Relaxed point defects in SrBi4S7 (Cm)

Each is one defect in a periodic cell, named by the atoms that it adds and removes. Nearby atoms may have rearranged, and its site needn't be the most stable one. Unless it was free, the lattice is the bulk crystal's, which may come from another functional.

Bi in place of one Sr atom (Bi41S70Sr9, charge +1), relaxed in r2SCAN+rVV10:
120
Lattice="9.5497 2.0126 -11.2973 4.4003 -10.063 11.2664 -4.4003 -10.063 -11.2664" pbc="T T T"
Bi 5.155 -8.054 -22.526
S 4.336 -10.06 -18.084
Bi 6.043 -8.047 -17.34
Bi 2.799 -10.073 -15.916
S 4.453 -12.073 -14.99
S 4.44 -8.05 -14.978
S 7.997 -14.08 -13.855
S 8.011 -6.049 -13.85
S 7.999 -2.024 -13.85
S 8.013 -10.064 -13.848
S 1.025 -8.053 -13.815
Bi 6.449 -12.065 -12.846
Bi -0.544 -10.067 -12.843
Bi 6.442 -8.053 -12.847
Bi 6.449 -4.042 -12.847
S 4.815 -14.13 -11.588
S 4.769 -10.066 -11.6
S 4.765 -6.048 -11.599
Sr 2.639 -12.082 -11.359
Sr 2.641 -4.026 -11.356
Sr 2.619 -8.063 -11.343
S 7.761 -16.141 -10.416
S 7.683 -12.078 -10.422
S 0.676 -10.075 -10.41
S 7.673 -8.052 -10.421
S 0.68 -6.054 -10.394
S 7.681 -4.027 -10.422
S 7.76 0.04 -10.407
Bi 5.908 -14.066 -9.059
Bi -1.128 -12.076 -9.115
Bi 5.914 -10.06 -9.121
Bi -1.12 -8.052 -9.116
Bi 5.915 -6.049 -9.12
Bi 5.905 -2.034 -9.069
S 4.112 -4.007 -8.753
S 4.099 -16.089 -8.734
S 4.114 -12.097 -8.748
S -2.962 -10.061 -8.73
S 4.102 -8.054 -8.748
S 8.736 -16.094 -6.816
S 1.782 -14.077 -6.817
S 8.748 -12.076 -6.833
S 1.79 -10.059 -6.827
S 8.752 -8.045 -6.826
S 1.788 -6.041 -6.826
S 8.745 -4.015 -6.826
S -1.24 -12.068 -6.186
S 5.754 -10.064 -6.165
S -1.24 -8.065 -6.187
S 5.749 -6.043 -6.157
S 5.743 -2.029 -6.15
S 5.731 -18.116 -6.147
Bi 3.492 -16.095 -6.07
S 5.745 -14.076 -6.138
Bi 10.473 -14.085 -6.11
Bi 3.497 -12.066 -6.071
Bi 10.482 -10.063 -6.108
Bi 3.513 -8.052 -6.085
Bi 10.478 -6.028 -6.107
Bi 3.498 -4.029 -6.078
Bi 10.473 -2.009 -6.11
Bi 0.224 -14.079 -4.666
Bi 7.223 -12.058 -4.664
Bi 0.234 -10.059 -4.672
Bi 7.223 -8.056 -4.663
Bi 0.233 -6.051 -4.67
Bi 7.214 -4.028 -4.658
Bi 7.2 -16.094 -4.649
S 1.869 -16.072 -3.705
S 8.847 -14.087 -3.721
S 1.872 -12.067 -3.714
S 8.886 -10.049 -3.71
S 1.875 -8.057 -3.713
S 8.875 -6.046 -3.711
S 1.878 -4.055 -3.716
S 5.447 -10.066 -2.556
S 5.431 -2.021 -2.553
S 5.426 -14.135 -2.545
S 5.429 -5.996 -2.542
S 12.633 -8.058 -2.418
Bi 3.863 -16.101 -1.563
Bi 3.875 -12.076 -1.557
Bi 10.861 -10.077 -1.558
Bi 3.876 -8.049 -1.559
Bi 10.859 -6.027 -1.563
Bi 3.864 -4.031 -1.565
S 2.096 -18.191 -0.357
S 2.092 -1.946 -0.362
S 2.201 -14.079 -0.328
S 9.215 -12.051 -0.334
S 2.223 -10.065 -0.307
S 9.193 -8.043 -0.329
S 2.198 -6.052 -0.329
Sr 0.07 -16.101 -0.113
Sr 0.065 -12.077 -0.077
Sr 7.052 -10.053 -0.095
Sr 0.063 -8.054 -0.079
Sr 7.035 -6.04 -0.072
Sr 0.068 -4.03 -0.104
S 5.112 -12.072 0.854
S 5.099 -8.052 0.861
S 5.08 -3.999 0.868
Bi 3.32 -14.09 2.169
Bi 3.332 -10.065 2.183
Bi 10.275 -8.051 2.201
Bi 3.316 -6.037 2.17
S 1.497 -16.086 2.517
S 1.522 -12.067 2.53
S 8.506 -10.071 2.507
S 1.523 -8.06 2.53
S 1.493 -4.04 2.52
S 6.175 -12.078 4.446
S 6.177 -8.04 4.452
S 3.168 -14.088 5.116
S 3.168 -6.046 5.116
S 3.143 -10.065 5.178
Bi 7.898 -10.06 5.18
Bi 4.652 -12.082 6.624
Bi 4.645 -8.044 6.629
S 6.318 -10.061 7.514

Sr in place of one Bi atom (Bi39S70Sr11, charge -1), relaxed in r2SCAN+rVV10:
120
Lattice="9.5497 2.0126 -11.2973 4.4003 -10.063 11.2664 -4.4003 -10.063 -11.2664" pbc="T T T"
S 4.328 -10.05 -18.105
Bi 6.066 -8.041 -17.387
Bi 2.811 -10.061 -15.922
S 4.462 -12.09 -15.037
S 4.461 -8.033 -15.035
S 8.005 -14.149 -13.871
S 7.966 -10.068 -13.883
S 7.976 -5.997 -13.883
S 7.992 -1.996 -13.853
S 1.083 -8.053 -13.797
Bi 6.404 -12.039 -12.817
Bi -0.497 -10.068 -12.83
Bi 6.402 -8.092 -12.816
Bi 6.453 -4.041 -12.85
S 4.785 -10.074 -11.698
S 4.767 -14.1 -11.614
S 4.765 -6.039 -11.61
Sr 2.668 -12.062 -11.314
Sr 2.669 -8.074 -11.306
Sr 2.639 -4.035 -11.334
S 7.699 -16.134 -10.457
S 7.747 -12.107 -10.481
S 7.749 -8.024 -10.485
S 7.701 -4.001 -10.462
S 0.704 -10.064 -10.399
S 0.701 -6.04 -10.4
S 7.694 -0.001 -10.436
Bi 5.858 -14.076 -9.094
Bi -1.072 -12.081 -9.097
Bi -1.08 -8.051 -9.1
Bi 5.861 -6.056 -9.092
Bi 5.919 -2.027 -9.132
Sr 6.254 -10.063 -8.934
S -2.88 -10.067 -8.759
S 4.092 -16.118 -8.735
S 4.097 -12.133 -8.736
S 4.101 -7.994 -8.733
S 4.093 -4.012 -8.731
S 8.722 -16.102 -6.856
S 8.709 -4.012 -6.862
S 1.716 -14.127 -6.796
S 8.675 -12.046 -6.841
S 1.741 -10.054 -6.83
S 8.663 -8.074 -6.848
S 1.716 -5.99 -6.788
S 5.731 -18.121 -6.154
S 5.72 -14.082 -6.152
S -1.258 -12.093 -6.156
Bi 3.496 -12.093 -6.165
S -1.271 -8.021 -6.156
Bi 3.493 -8.009 -6.159
S 5.714 -6.047 -6.151
Bi 10.441 -6.022 -6.15
S 5.734 -2.011 -6.156
Bi 3.47 -16.107 -6.075
Bi 10.453 -14.084 -6.138
Bi 10.44 -10.059 -6.128
Bi 3.462 -4.01 -6.071
Bi 10.46 -2.002 -6.13
S 5.661 -10.072 -6.031
Bi 7.211 -16.104 -4.671
Bi 7.206 -4.015 -4.673
Bi 0.211 -14.073 -4.622
Bi 7.182 -12.068 -4.629
Bi 0.248 -10.063 -4.642
Bi 7.186 -8.051 -4.634
Bi 0.198 -6.053 -4.603
S 8.861 -14.09 -3.755
S 8.863 -6.032 -3.759
S 1.856 -16.101 -3.685
S 1.831 -12.077 -3.675
S 8.854 -10.061 -3.735
S 1.846 -8.047 -3.679
S 1.849 -4.014 -3.676
S 12.398 -8.08 -2.588
S 5.461 -14.089 -2.541
S 5.489 -10.071 -2.473
S 5.464 -6.052 -2.543
S 5.483 -2.02 -2.538
Bi 3.898 -16.11 -1.554
Bi 3.891 -12.075 -1.551
Bi 10.829 -10.066 -1.569
Bi 3.892 -8.055 -1.555
Bi 10.86 -6.031 -1.585
Bi 3.898 -4.02 -1.56
S 2.224 -18.13 -0.336
S 2.213 -14.108 -0.338
S 9.15 -12.069 -0.324
S 2.206 -10.062 -0.341
S 9.151 -8.067 -0.324
S 2.218 -6.029 -0.338
S 2.224 -2.019 -0.334
Sr 0.085 -12.083 -0.186
Sr 0.065 -8.032 -0.166
Sr 0.068 -16.129 -0.135
Sr 7.04 -6.039 -0.069
Sr 0.074 -4.022 -0.122
Sr 0.08 -0.01 -0.12
Sr 7.025 -10.067 0.007
S 5.082 -12.093 0.88
S 5.084 -8.04 0.883
S 5.107 -4.027 0.864
Bi 10.318 -8.046 2.133
Bi 3.293 -14.093 2.169
Bi 3.279 -10.065 2.166
Bi 3.308 -6.04 2.162
S 1.496 -16.112 2.495
S 1.475 -12.08 2.494
S 1.486 -8.046 2.481
S 1.507 -4.017 2.5
S 8.52 -10.067 2.554
S 6.153 -12.057 4.472
S 6.154 -8.053 4.479
S 3.114 -14.077 5.119
S 3.127 -10.064 5.114
S 3.11 -6.077 5.116
Bi 7.903 -10.054 5.199
Bi 4.603 -12.067 6.641
Bi 4.594 -8.036 6.654
S 6.252 -10.061 7.589
